Relaxed surfaces of TaS2 (R3m)

Miller indices refer to the conventional cell with roughly a = 3.3 Å, c = 19.0 Å. A slab's termination, or an adsorbate's site, needn't be the most stable one. Unless it was free, the lattice is the bulk crystal's, which may come from another functional.

A (0001) slab (4 S and 2 Ta atoms), relaxed in RPBE with the first 2 atoms held:
6
Lattice="3.2998 0 0 -1.6499 2.8577 0 0 0 24.0882" pbc="T T F"
S 0 0 10.595
S 0 1.905 13.494
S 0 0 7.418
Ta 0 1.905 9.006
Ta 1.65 0.953 15.081
S 0 1.905 16.671

A (0001) slab (4 S and 2 Ta atoms), relaxed in RPBE with the first 3 atoms held:
6
Lattice="3.2998 0 0 -1.6499 2.8577 0 0 0 24.0882" pbc="T T F"
S 0 0 6.168
Ta 0 1.905 7.756
S 0 0 9.345
S 0 1.905 14.293
Ta 1.65 0.953 15.88
S 0 1.905 17.467

A (0001) slab with O added as an adsorbate (1 O, 12 S and 6 Ta atoms), relaxed in RPBE with the first 9 atoms held:
19
Lattice="0 5.7154 0 -4.9497 2.8577 0 0 0 24.0882" pbc="T T F"
S -3.3 1.905 6.167
S 0 1.905 6.167
S -1.65 4.763 6.167
Ta -1.65 0.953 7.757
Ta -3.3 3.81 7.757
Ta 0 3.81 7.757
S -3.3 1.905 9.345
S 0 1.905 9.345
S -1.65 4.763 9.345
S -1.762 2.922 14.212
S -3.412 5.78 14.212
S -0.112 0.065 14.345
Ta -3.352 1.935 15.827
Ta -0.112 2.04 15.828
Ta -1.822 4.792 15.828
S -0.114 0.066 17.33
S -1.762 2.923 17.439
S -3.412 5.78 17.439
O -0.112 0.064 18.83

A (0001) slab with CO added as an adsorbate (1 C, 1 O, 12 S and 6 Ta atoms), relaxed in RPBE with the first 9 atoms held:
20
Lattice="0 5.7154 0 -4.9497 2.8577 0 0 0 24.0882" pbc="T T F"
S -3.3 1.905 6.167
S 0 1.905 6.167
S -1.65 4.763 6.167
Ta -1.65 0.953 7.757
Ta -3.3 3.81 7.757
Ta 0 3.81 7.757
S -3.3 1.905 9.345
S 0 1.905 9.345
S -1.65 4.763 9.345
S -4.82 2.931 14.181
S -1.52 2.931 14.181
S -3.17 5.789 14.182
Ta -3.17 1.979 15.766
Ta -4.821 4.836 15.766
Ta -1.52 4.836 15.766
S -4.82 2.931 17.352
S -1.521 2.931 17.352
S -3.171 5.789 17.352
O -1.429 1.337 21.322
C -1.557 6.034 21.817

A (0001) slab (12 S and 6 Ta atoms), relaxed in RPBE with the first 9 atoms held:
18
Lattice="0 5.7154 0 -4.9497 2.8577 0 0 0 24.0882" pbc="T T F"
S 0 0 6.168
S -1.65 2.858 6.168
S -3.3 5.715 6.168
Ta -3.3 1.905 7.756
Ta 0 1.905 7.756
Ta -1.65 4.763 7.756
S 0 0 9.345
S -1.65 2.858 9.345
S -3.3 5.715 9.345
S -3.252 1.897 14.185
S -4.902 4.755 14.184
S -1.602 4.755 14.185
Ta -1.602 0.945 15.77
Ta -3.252 3.803 15.77
Ta -4.902 6.66 15.77
S -3.252 1.897 17.355
S -4.902 4.755 17.355
S -1.602 4.755 17.355

A (0001) slab with H added as an adsorbate (1 H, 12 S and 6 Ta atoms), relaxed in RPBE with the first 9 atoms held:
19
Lattice="0 5.7154 0 -4.9497 2.8577 0 0 0 24.0882" pbc="T T F"
S -3.3 1.905 6.167
S 0 1.905 6.167
S -1.65 4.763 6.167
Ta -1.65 0.953 7.757
Ta -3.3 3.81 7.757
Ta 0 3.81 7.757
S -3.3 1.905 9.345
S 0 1.905 9.345
S -1.65 4.763 9.345
S -1.769 2.926 14.203
S -3.418 5.784 14.203
S -0.119 0.069 14.321
Ta -3.359 1.939 15.802
Ta -0.119 2.043 15.802
Ta -1.829 4.797 15.802
S -0.119 0.069 17.308
S -1.769 2.926 17.421
S -3.418 5.784 17.421
H -0.119 0.069 18.666

A (0001) slab with H added as an adsorbate (1 H, 12 S and 6 Ta atoms), relaxed in RPBE with the first 9 atoms held:
19
Lattice="0 5.7154 0 -4.9497 2.8577 0 0 0 24.0882" pbc="T T F"
S -3.3 1.905 6.167
S 0 1.905 6.167
S -1.65 4.763 6.167
Ta -1.65 0.953 7.757
Ta -3.3 3.81 7.757
Ta 0 3.81 7.757
S -3.3 1.905 9.345
S 0 1.905 9.345
S -1.65 4.763 9.345
S -1.971 2.658 14.27
S -3.629 5.526 14.307
S -0.334 5.537 14.27
Ta -0.332 1.714 15.856
Ta -1.969 4.552 15.854
Ta -3.642 7.45 15.854
S -1.988 2.678 17.454
S -0.324 5.513 17.454
S -3.489 5.606 17.566
H -4.716 4.898 17.824

A (0001) slab with H added as an adsorbate (1 H, 12 S and 6 Ta atoms), relaxed in RPBE with the first 9 atoms held:
19
Lattice="0 5.7154 0 -4.9497 2.8577 0 0 0 24.0882" pbc="T T F"
S 0 0 6.168
S -1.65 2.858 6.168
S -3.3 5.715 6.168
Ta -3.3 1.905 7.756
Ta 0 1.905 7.756
Ta -1.65 4.763 7.756
S 0 0 9.345
S -1.65 2.858 9.345
S -3.3 5.715 9.345
S -3.266 1.885 14.296
S 0 1.944 14.296
S -1.684 4.743 14.296
H 0 0 15.899
Ta -1.62 0.935 15.899
Ta -3.33 3.793 15.899
Ta 0 3.845 15.899
S -3.266 1.885 17.503
S 0 1.945 17.503
S -1.684 4.743 17.503

A (0001) slab (6 S and 3 Ta atoms), relaxed in r2SCAN+rVV10 with the first 3 atoms held:
9
Lattice="3.3225 0 0 -1.6613 2.8774 0 0 0 30.2832" pbc="T T F"
S 0 1.918 13.588
Ta 1.661 0.959 15.14
S 0 1.918 16.695
S 0 0 7.446
Ta 0 1.918 9.001
S 0 0 10.552
S 1.661 0.959 19.732
Ta 0 0 21.282
S 1.661 0.959 22.838
